Relaxed surfaces of Na2CeO3 (C2/c)

Miller indices refer to the conventional cell with roughly a = 6.0 Å, b = 10.4 Å, c = 11.2 Å, beta = 100.3°. A slab's termination, or an adsorbate's site, needn't be the most stable one. Unless it was free, the lattice is the bulk crystal's, which may come from another functional.

A (101) slab (20 Ce, 40 Na and 60 O atoms), relaxed in r2SCAN:
120
Lattice="10.4166 0 0 0 13.569 0 0 0 25.5995" pbc="T T F"
O 9.48 2.931 7.888
O 2.354 5.743 7.923
O 6.144 9.716 7.888
O 2.855 12.527 7.923
Na 4.399 0.834 7.973
Ce 0.868 4.299 7.956
Na 4.307 4.288 8.024
Ce 7.739 4.372 7.97
O 9.533 5.738 7.985
O 6.237 5.825 7.97
Na 0.809 7.619 7.973
Na 0.902 11.072 8.024
Ce 4.341 11.084 7.956
Ce 7.886 11.156 7.97
O 6.092 12.523 7.985
O 9.388 12.609 7.97
Na 0.931 0.61 8.056
Na 7.913 0.905 8.092
Na 4.277 7.394 8.056
Na 7.712 7.69 8.092
O 2.38 2.612 8.161
O 6.238 2.669 8.163
O 2.828 9.396 8.161
O 9.387 9.454 8.163
O 0.965 4.11 10.178
O 7.661 4.131 10.167
O 4.243 10.894 10.178
O 7.963 10.915 10.167
O 4.341 1.054 10.353
Ce 2.587 2.485 10.369
Ce 6.066 2.515 10.384
Na 9.533 2.524 10.354
O 4.315 3.939 10.435
Na 9.583 5.841 10.447
Na 2.575 5.863 10.405
Na 6.011 5.926 10.352
O 0.867 7.839 10.353
Ce 2.621 9.27 10.369
Na 6.092 9.308 10.354
Ce 9.559 9.3 10.384
O 0.893 10.723 10.435
Na 2.634 12.648 10.405
Na 6.041 12.625 10.447
Na 9.613 12.71 10.352
O 1.016 0.846 10.538
O 4.192 7.631 10.538
O 7.65 0.91 10.563
O 7.975 7.694 10.563
O 2.429 2.337 12.616
O 2.779 9.121 12.616
O 6.224 2.363 12.654
Na 0.82 4.166 12.733
O 9.4 9.147 12.654
Na 4.389 10.95 12.733
Ce 0.854 0.727 12.8
Na 4.329 0.727 12.8
Ce 7.809 0.727 12.8
O 9.54 2.179 12.829
Na 7.812 4.119 12.8
O 6.085 6.06 12.771
Na 0.88 7.512 12.8
Ce 4.354 7.512 12.8
Ce 7.816 7.512 12.8
O 6.085 8.963 12.829
Na 7.812 10.904 12.8
O 9.54 12.845 12.771
Na 4.389 4.073 12.867
O 9.4 5.876 12.945
Na 0.82 10.857 12.867
O 6.224 12.66 12.945
O 2.779 5.902 12.983
O 2.429 12.686 12.983
O 7.65 0.545 15.037
O 7.975 7.329 15.037
O 1.016 0.608 15.062
O 4.192 7.393 15.062
O 4.341 0.4 15.247
Na 9.613 2.313 15.247
Na 2.634 2.375 15.194
Na 6.041 2.398 15.153
O 0.893 4.3 15.165
Na 6.092 5.715 15.245
Ce 9.559 5.723 15.216
Ce 2.621 5.754 15.23
O 0.867 7.185 15.247
Na 6.011 9.097 15.247
Na 2.575 9.16 15.194
Na 9.583 9.183 15.153
O 4.315 11.084 15.165
Ce 2.587 12.538 15.23
Ce 6.066 12.508 15.216
Na 9.533 12.499 15.245
O 4.243 4.129 15.422
O 7.963 4.108 15.433
O 0.965 10.913 15.422
O 7.661 10.893 15.433
O 2.828 5.627 17.438
O 9.387 5.57 17.437
O 2.38 12.411 17.438
O 6.238 12.354 17.437
Na 7.913 0.549 17.508
Na 0.931 0.844 17.544
Na 7.712 7.333 17.508
Na 4.277 7.629 17.544
Na 4.399 0.62 17.626
O 9.388 2.414 17.63
O 6.092 2.5 17.614
Ce 4.341 3.94 17.644
Ce 7.886 3.867 17.63
Na 0.902 3.951 17.575
Na 0.809 7.404 17.626
O 6.237 9.198 17.63
O 9.533 9.285 17.614
Ce 0.868 10.724 17.644
Na 4.307 10.735 17.575
Ce 7.739 10.651 17.63
O 2.855 2.496 17.677
O 6.144 5.308 17.711
O 2.354 9.28 17.677
O 9.48 12.092 17.711

A (13-3) slab (20 Ce, 40 Na and 60 O atoms), relaxed in r2SCAN:
120
Lattice="10.3974 0 0 3.4157 13.5438 0 0 0 25.6605" pbc="T T F"
O 4.309 3.87 7.919
O 7.587 7.764 7.948
O 11.454 7.801 7.941
O 4.344 10.612 7.886
O 1.038 0.975 7.99
O 4.31 1.036 8.014
O 7.566 1.004 7.951
Ce 2.536 2.43 7.994
Ce 6.078 2.442 7.988
Na 9.504 2.519 8.037
Na 9.506 6.149 7.981
O 4.308 7.78 8.025
Ce 2.542 9.239 7.968
Ce 6.097 9.196 7.974
Na 9.514 9.269 8.038
Na 9.441 12.675 7.997
Na 2.648 5.939 8.106
Na 5.966 5.922 8.115
Na 5.941 12.667 8.114
Na 12.887 12.939 8.073
O 1.045 4.117 8.183
O 7.573 4.122 8.193
O 7.599 10.897 8.19
O 11.427 10.929 8.182
O 6.165 2.646 10.213
O 2.45 2.666 10.19
O 6.165 9.423 10.178
O 2.458 9.453 10.169
O 9.513 5.762 10.342
Na 0.805 0.866 10.375
Na 7.771 0.904 10.437
Na 4.305 4.246 10.398
Ce 7.774 4.283 10.399
Ce 11.247 4.283 10.392
Na 4.306 7.693 10.412
Na 7.862 7.669 10.42
Na 11.162 7.685 10.415
Na 4.297 11.031 10.36
Ce 7.757 11.029 10.413
Ce 11.246 11.051 10.394
O 9.49 12.479 10.384
Na 4.364 0.939 10.477
O 9.512 2.85 10.463
O 9.511 9.574 10.465
O 2.429 5.885 10.587
O 6.183 5.877 10.585
O 6.173 12.638 10.589
O 12.808 12.695 10.568
O 7.622 4.441 12.647
O 11.402 11.206 12.646
O 11.392 4.423 12.669
O 7.59 11.196 12.663
O 0.878 0.723 12.792
Na 6.007 2.6 12.766
Na 2.59 2.661 12.83
Ce 6.035 6.04 12.828
Ce 2.574 6.055 12.832
Na 9.503 6.062 12.83
O 4.307 7.531 12.786
Na 2.677 9.441 12.828
Na 5.918 9.425 12.832
Na 9.496 9.433 12.83
Ce 6.021 12.81 12.828
Na 9.49 12.803 12.831
Ce 12.957 12.825 12.833
Na 9.57 2.721 12.894
O 4.301 4.598 12.869
O 4.289 11.335 12.874
O 4.185 0.899 12.992
O 7.955 0.881 13.013
O 7.591 7.659 13.014
O 11.402 7.67 12.997
O 2.422 6.227 15.072
O 6.184 6.17 15.093
O 6.166 12.98 15.073
O 12.81 12.988 15.075
O 6.065 2.472 15.197
Na 7.806 4.418 15.224
Na 11.213 4.383 15.184
Ce 11.235 7.836 15.247
O 9.482 9.291 15.196
Na 4.289 11.172 15.248
Na 7.83 11.181 15.246
Na 11.13 11.196 15.24
Ce 4.329 1.038 15.268
Ce 7.803 1.039 15.262
Na 0.874 1.076 15.263
Na 4.375 4.456 15.285
O 9.503 6.387 15.277
Na 4.298 7.834 15.3
Ce 7.747 7.814 15.267
O 9.48 13.103 15.318
O 9.412 2.676 15.448
O 2.729 2.655 15.471
O 2.43 9.443 15.482
O 6.137 9.412 15.491
O 4.134 1.205 17.477
O 8.004 1.199 17.468
Na 2.655 6.198 17.547
O 7.566 7.937 17.478
O 11.394 7.968 17.47
Na 13.027 12.943 17.546
Na 6.073 2.802 17.624
O 11.267 4.285 17.647
Na 6.106 5.926 17.588
Na 9.479 9.596 17.622
O 4.287 11.085 17.635
Na 5.947 12.927 17.555
O 0.871 1.451 17.741
Ce 2.644 2.892 17.667
Ce 9.499 2.879 17.672
O 4.142 4.346 17.67
O 8.011 4.317 17.71
Na 9.552 6.191 17.664
Ce 6.053 9.626 17.693
Ce 2.499 9.669 17.687
O 7.539 11.064 17.72
O 11.405 11.102 17.712
Na 9.486 12.716 17.679
O 4.251 8.254 17.775
